Relaxed crystal structures

LaRu2Al10 (Cmcm), relaxed in r2SCAN:
{"group": "Cmcm", "cell": {"a": 9.107, "b": 10.294, "c": 9.171}, "sites": [["La", "4c", 0, 0.1216, 0.25], ["Ru", "8d", 0.25, 0.25, 0], ["Al", "8e", 0.2295, 0, 0], ["Al", "8f", 0, 0.164, 0.6019], ["Al", "8f", 0, 0.3782, 0.0523], ["Al", "8g", 0.1481, 0.63, 0.25], ["Al", "8g", 0.2278, 0.3643, 0.25]]}

CaIr2Al10 (Cmcm), relaxed in r2SCAN:
{"group": "Cmcm", "cell": {"a": 9.055, "b": 10.251, "c": 9.076}, "sites": [["Ca", "4c", 0, 0.1265, 0.25], ["Ir", "8d", 0.25, 0.25, 0], ["Al", "8e", 0.2225, 0, 0], ["Al", "8f", 0, 0.1581, 0.6018], ["Al", "8f", 0, 0.3789, 0.0531], ["Al", "8g", 0.1479, 0.6279, 0.25], ["Al", "8g", 0.2235, 0.3661, 0.25]]}

ThFe2Al10 (Cmcm), relaxed in r2SCAN:
{"group": "Cmcm", "cell": {"a": 8.911, "b": 10.208, "c": 8.983}, "sites": [["Th", "4c", 0, 0.125, 0.25], ["Fe", "8d", 0.25, 0.25, 0], ["Al", "8e", 0.2283, 0, 0], ["Al", "8f", 0, 0.162, 0.5996], ["Al", "8f", 0, 0.3771, 0.0506], ["Al", "8g", 0.1484, 0.6291, 0.25], ["Al", "8g", 0.2303, 0.3628, 0.25]]}

ThRe2Al10 (Cmcm), relaxed in r2SCAN:
{"group": "Cmcm", "cell": {"a": 9.141, "b": 10.347, "c": 9.214}, "sites": [["Th", "4c", 0, 0.1286, 0.25], ["Re", "8d", 0.25, 0.25, 0], ["Al", "8e", 0.2287, 0, 0], ["Al", "8f", 0, 0.1588, 0.6008], ["Al", "8f", 0, 0.3778, 0.0436], ["Al", "8g", 0.1518, 0.6318, 0.25], ["Al", "8g", 0.229, 0.3676, 0.25]]}

SrRh2Al10 (Cmcm), relaxed in r2SCAN:
{"group": "Cmcm", "cell": {"a": 9.096, "b": 10.348, "c": 9.139}, "sites": [["Sr", "4c", 0, 0.1223, 0.25], ["Rh", "8d", 0.25, 0.25, 0], ["Al", "8e", 0.2268, 0, 0], ["Al", "8f", 0, 0.1628, 0.6021], ["Al", "8f", 0, 0.3802, 0.0543], ["Al", "8g", 0.1464, 0.6268, 0.25], ["Al", "8g", 0.2285, 0.3655, 0.25]]}

LuOs2Al10 (Cmcm), relaxed in r2SCAN:
{"group": "Cmcm", "cell": {"a": 9.037, "b": 10.16, "c": 9.056}, "sites": [["Lu", "4c", 0, 0.1303, 0.25], ["Os", "8d", 0.25, 0.25, 0], ["Al", "8e", 0.2238, 0, 0], ["Al", "8f", 0, 0.1551, 0.6003], ["Al", "8f", 0, 0.3764, 0.0483], ["Al", "8g", 0.1509, 0.6316, 0.25], ["Al", "8g", 0.2205, 0.3653, 0.25]]}

YRu2Al10 (Cmcm), relaxed in r2SCAN:
{"group": "Cmcm", "cell": {"a": 9.028, "b": 10.202, "c": 9.081}, "sites": [["Y", "4c", 0, 0.1269, 0.25], ["Ru", "8d", 0.25, 0.25, 0], ["Al", "8e", 0.2263, 0, 0], ["Al", "8f", 0, 0.158, 0.6002], ["Al", "8f", 0, 0.3769, 0.0499], ["Al", "8g", 0.1498, 0.6305, 0.25], ["Al", "8g", 0.2252, 0.3646, 0.25]]}

CaOs2Al10 (Cmcm), relaxed in r2SCAN:
{"group": "Cmcm", "cell": {"a": 9.092, "b": 10.231, "c": 9.116}, "sites": [["Ca", "4c", 0, 0.126, 0.25], ["Os", "8d", 0.25, 0.25, 0], ["Al", "8e", 0.2249, 0, 0], ["Al", "8f", 0, 0.1573, 0.6002], ["Al", "8f", 0, 0.3764, 0.0442], ["Al", "8g", 0.152, 0.6302, 0.25], ["Al", "8g", 0.224, 0.3649, 0.25]]}

ThTc2Al10 (Cmcm), relaxed in r2SCAN:
{"group": "Cmcm", "cell": {"a": 9.12, "b": 10.332, "c": 9.206}, "sites": [["Th", "4c", 0, 0.1261, 0.25], ["Tc", "8d", 0.25, 0.25, 0], ["Al", "8e", 0.2298, 0, 0], ["Al", "8f", 0, 0.1601, 0.6008], ["Al", "8f", 0, 0.3778, 0.0457], ["Al", "8g", 0.1507, 0.6309, 0.25], ["Al", "8g", 0.23, 0.3664, 0.25]]}

YFe2Al10 (Cmcm), relaxed in r2SCAN:
{"group": "Cmcm", "cell": {"a": 8.882, "b": 10.086, "c": 8.914}, "sites": [["Y", "4c", 0, 0.1251, 0.25], ["Fe", "8d", 0.25, 0.25, 0], ["Al", "8e", 0.2275, 0, 0], ["Al", "8f", 0, 0.1596, 0.5973], ["Al", "8f", 0, 0.3755, 0.0506], ["Al", "8g", 0.1506, 0.6288, 0.25], ["Al", "8g", 0.228, 0.3603, 0.25]]}

LaFe2Al10 (Cmcm), relaxed in r2SCAN:
{"group": "Cmcm", "cell": {"a": 8.984, "b": 10.202, "c": 9.042}, "sites": [["La", "4c", 0, 0.1212, 0.25], ["Fe", "8d", 0.25, 0.25, 0], ["Al", "8e", 0.2303, 0, 0], ["Al", "8f", 0, 0.1658, 0.5995], ["Al", "8f", 0, 0.3779, 0.0531], ["Al", "8g", 0.1483, 0.6273, 0.25], ["Al", "8g", 0.231, 0.3608, 0.25]]}

ThRu2Al10 (Cmcm), relaxed in r2SCAN:
{"group": "Cmcm", "cell": {"a": 9.039, "b": 10.301, "c": 9.135}, "sites": [["Th", "4c", 0, 0.1262, 0.25], ["Ru", "8d", 0.25, 0.25, 0], ["Al", "8e", 0.2268, 0, 0], ["Al", "8f", 0, 0.1597, 0.6022], ["Al", "8f", 0, 0.378, 0.0495], ["Al", "8g", 0.1476, 0.6312, 0.25], ["Al", "8g", 0.2278, 0.3672, 0.25]]}
